Relaxed structures: C2/c Nb2O5(001) on P42/mnm SnO2(100)

2 cells of Nb2O5(001) on 4 of SnO2(100), with [010] along [010]; the film is strained by +0.4% and −2.4% in the plane and +1.2% along its normal. The learned potential PET-MAD placed the film on the substrate, for up to three pairs of terminations. DFT then relaxed up to 6 Å on each side of the interface, with the rest of the substrate held and the rest of the film rigid, and the same atoms of each slab alone.

The interface (28 Nb, 134 O and 32 Sn atoms), relaxed in r2SCAN+rVV10:
194
Lattice="0 4.7519 0 -12.8193 0 0 0 0 51.84" pbc="T T F"
O -9.615 1.725 6.515
O -6.411 1.725 6.515
O -3.206 1.725 6.515
O -0.001 1.725 6.515
Sn -11.218 2.321 7.549
Sn -8.013 2.321 7.549
Sn -4.808 2.321 7.549
Sn -1.603 2.321 7.549
O -9.614 3.425 8.409
O -6.41 3.425 8.409
O -3.205 3.425 8.409
O 0 3.425 8.409
O -11.218 0.973 9.066
O -8.013 0.973 9.066
O -4.809 0.973 9.066
O -1.604 0.973 9.066
Sn -9.616 0.005 9.951
Sn -6.411 0.005 9.951
Sn -3.206 0.005 9.951
Sn -0.001 0.005 9.951
O -11.218 3.822 10.859
O -8.013 3.822 10.859
O -4.809 3.822 10.859
O -1.604 3.822 10.859
O -9.614 1.451 11.41
O -6.41 1.451 11.41
O -3.205 1.451 11.41
O 0 1.451 11.41
Sn -11.217 2.376 12.323
Sn -8.012 2.376 12.323
Sn -4.807 2.376 12.323
Sn -1.602 2.376 12.323
O -9.614 3.3 13.247
O -6.41 3.3 13.247
O -3.205 3.3 13.247
O 0 3.3 13.247
O -11.217 0.923 13.775
O -8.012 0.923 13.775
O -4.807 0.923 13.775
O -1.602 0.923 13.775
Sn -9.614 0 14.699
Sn -6.41 0 14.699
Sn -3.205 0 14.699
Sn 0 0 14.699
O -11.217 3.828 15.623
O -8.012 3.828 15.623
O -4.807 3.828 15.623
O -1.602 3.828 15.623
O -9.614 1.452 16.151
O -6.41 1.452 16.151
O -3.205 1.452 16.151
O 0 1.452 16.151
Sn -11.217 2.376 17.075
Sn -8.012 2.376 17.075
Sn -4.807 2.376 17.075
Sn -1.602 2.376 17.075
O -9.614 3.3 17.998
O -6.41 3.3 17.998
O -3.205 3.3 17.998
O 0 3.3 17.998
O -11.217 0.923 18.527
O -8.012 0.923 18.527
O -4.807 0.923 18.527
O -1.602 0.923 18.527
Sn -9.614 0 19.451
Sn -6.41 0 19.451
Sn -3.205 0 19.451
Sn 0 0 19.451
O -11.201 3.826 20.329
O -8.018 3.832 20.374
O -4.819 3.806 20.36
O -1.606 3.815 20.365
O -12.816 1.449 20.894
O -6.447 1.426 20.942
O -3.201 1.423 20.909
O -9.589 1.45 20.936
Sn -4.813 2.306 21.804
Sn -11.195 2.406 21.784
Sn -1.601 2.378 21.837
Sn -8.043 2.44 21.863
O -12.767 3.354 22.624
O -6.387 3.317 22.698
O -3.267 3.306 22.676
O -9.659 3.402 22.794
O -11.267 1.003 23.262
O -1.628 0.97 23.297
O -4.803 0.962 23.411
O -7.953 1.079 23.401
Sn -0.065 4.696 24.116
Sn -6.415 4.653 24.16
Sn -9.655 0.272 24.299
Sn -3.164 4.559 24.265
O -1.498 3.566 24.84
O -8.106 3.897 25.019
O -4.893 3.937 25.283
O -11.377 4.554 25.467
O -9.636 1.863 25.736
O -2.706 0.841 25.906
O -0.229 1.654 26.979
Nb -8.614 3.08 26.958
O -3.203 2.977 27.114
O -6.759 3.689 27.09
Nb -11.188 1.054 27.234
O -9.456 4.637 27.157
Nb -2.083 1.439 27.466
Nb -4.873 3.746 27.502
O -4.185 0.612 28.103
O -10.412 2.502 28.087
O -7.968 1.957 28.468
O -1.557 4.596 28.562
O -11.508 0.102 28.73
O -5.072 2.832 29.07
O -2.498 2.116 29.485
O -8.978 4.427 29.698
O -6.158 0.513 30.137
Nb -7.957 1.172 30.137
Nb -4.405 1.264 30.145
O -12.597 2.892 30.089
Nb -10.745 3.581 30.13
Nb -1.504 3.641 30.152
O -9.775 2.061 30.793
O -3.336 4.522 30.788
O -0.791 0.373 31.306
O -7.257 2.727 31.32
O -4.374 2.191 31.695
O -10.839 4.531 31.659
O -8.258 0.437 32.177
O -1.848 2.813 32.177
Nb -10.085 1.319 32.83
Nb -0.829 1.317 32.849
Nb -7.239 3.693 32.849
Nb -3.675 3.695 32.83
O -11.861 2.009 32.852
O -5.451 4.385 32.852
O -2.618 0.44 33.495
O -9.028 2.816 33.495
O -6.517 2.178 34.019
O -0.107 4.554 34.019
O -10.038 0.385 34.37
O -3.628 2.761 34.37
O -1.117 2.122 34.898
O -7.526 4.498 34.898
O -4.691 0.561 35.542
Nb -2.905 1.247 35.543
O -11.101 2.938 35.542
Nb -9.314 3.623 35.543
Nb -6.471 1.246 35.56
Nb -0.061 3.622 35.56
O -8.293 2.126 36.213
O -1.883 4.502 36.213
O -12.174 0.38 36.721
O -5.764 2.756 36.721
O -2.932 2.185 37.088
O -9.342 4.561 37.088
O -6.812 0.437 37.595
O -0.403 2.813 37.595
Nb -8.639 1.319 38.248
Nb -2.23 3.695 38.248
Nb -12.203 1.317 38.267
O -10.415 2.009 38.27
Nb -5.793 3.693 38.267
O -4.005 4.385 38.27
O -1.172 0.44 38.913
O -7.582 2.816 38.913
O -5.071 2.178 39.437
O -11.481 4.554 39.437
O -8.6 0.364 39.784
O -2.19 2.74 39.784
O -12.503 2.115 40.314
O -6.093 4.491 40.314
O -3.267 0.544 41.042
Nb -5.091 1.235 40.953
Nb -1.502 1.243 41.01
O -9.677 2.92 41.042
Nb -11.501 3.611 40.953
Nb -7.912 3.619 41.01
O -6.835 2.15 41.627
O -0.425 4.526 41.627
O -10.63 0.379 42.056
O -4.22 2.755 42.056
O -1.452 2.169 42.585
O -7.862 4.545 42.585
O -5.348 0.426 42.991
O -11.758 2.802 42.991
Nb -10.878 1.272 43.567
Nb -4.468 3.647 43.567
Nb -7.189 1.202 43.906
Nb -0.779 3.578 43.906
O -9.094 1.704 44.155
O -2.684 4.08 44.155
O -12.21 0.235 44.373
O -5.801 2.611 44.373
O -6.976 0.253 45.297
O -0.567 2.629 45.297

The strained slab of C2/c Nb2O5(001) alone (28 Nb and 70 O atoms), relaxed in r2SCAN+rVV10:
98
Lattice="0 4.7519 0 -12.8193 0 0 0 0 33.6" pbc="T T F"
O -2.527 0.243 7.084
O -8.937 2.618 7.084
O -10.075 0.242 8.012
O -3.666 2.618 8.012
O -0.38 1.678 8.221
O -6.789 4.054 8.221
Nb -2.29 1.205 8.458
Nb -8.7 3.581 8.458
Nb -11.413 1.277 8.806
Nb -5.003 3.653 8.806
O -4.13 0.442 9.385
O -10.539 2.817 9.385
O -8.027 2.16 9.78
O -1.618 4.536 9.78
O -11.662 0.381 10.319
O -5.253 2.757 10.319
O -2.645 2.143 10.759
O -9.055 4.518 10.759
O -6.196 0.519 11.316
O -12.606 2.895 11.316
Nb -7.963 1.232 11.35
Nb -4.386 1.232 11.417
Nb -10.795 3.608 11.417
Nb -1.554 3.608 11.35
O -9.792 2.106 12.049
O -3.382 4.482 12.049
O -0.864 0.354 12.556
O -7.274 2.73 12.556
O -4.423 2.158 12.96
O -10.832 4.534 12.96
O -8.278 0.434 13.422
O -1.869 2.81 13.422
Nb -10.106 1.316 14.075
Nb -0.85 1.314 14.094
O -11.881 2.006 14.097
Nb -7.26 3.69 14.094
Nb -3.696 3.692 14.075
O -5.471 4.382 14.097
O -2.639 0.437 14.74
O -9.048 2.813 14.74
O -6.538 2.175 15.264
O -0.128 4.551 15.264
O -10.059 0.382 15.615
O -3.649 2.758 15.615
O -1.137 2.119 16.143
O -7.547 4.495 16.143
O -4.712 0.559 16.787
Nb -6.492 1.243 16.805
Nb -2.925 1.244 16.788
O -11.122 2.935 16.787
Nb -9.335 3.62 16.788
Nb -0.082 3.619 16.805
O -8.313 2.123 17.458
O -1.904 4.499 17.458
O -12.194 0.377 17.966
O -5.785 2.753 17.966
O -2.953 2.182 18.333
O -9.363 4.558 18.333
O -6.833 0.434 18.84
O -0.423 2.81 18.84
Nb -12.223 1.314 19.512
Nb -8.66 1.316 19.494
O -10.435 2.006 19.515
Nb -5.814 3.69 19.512
Nb -2.25 3.692 19.494
O -4.026 4.382 19.515
O -1.193 0.437 20.158
O -7.603 2.813 20.158
O -5.092 2.175 20.682
O -11.502 4.551 20.682
O -8.62 0.361 21.029
O -2.21 2.737 21.029
O -12.523 2.112 21.559
O -6.114 4.488 21.559
Nb -5.112 1.232 22.198
Nb -11.521 3.608 22.198
O -3.288 0.541 22.287
Nb -1.522 1.241 22.255
O -9.697 2.917 22.287
Nb -7.932 3.617 22.255
O -6.855 2.147 22.872
O -0.446 4.523 22.872
O -10.65 0.376 23.302
O -4.24 2.752 23.302
O -1.473 2.166 23.83
O -7.883 4.542 23.83
O -5.369 0.424 24.236
O -11.778 2.8 24.236
Nb -10.899 1.269 24.812
Nb -4.489 3.645 24.812
Nb -7.209 1.199 25.151
Nb -0.799 3.575 25.151
O -9.114 1.701 25.4
O -2.705 4.077 25.4
O -12.231 0.232 25.618
O -5.821 2.608 25.618
O -6.997 0.25 26.542
O -0.587 2.626 26.542
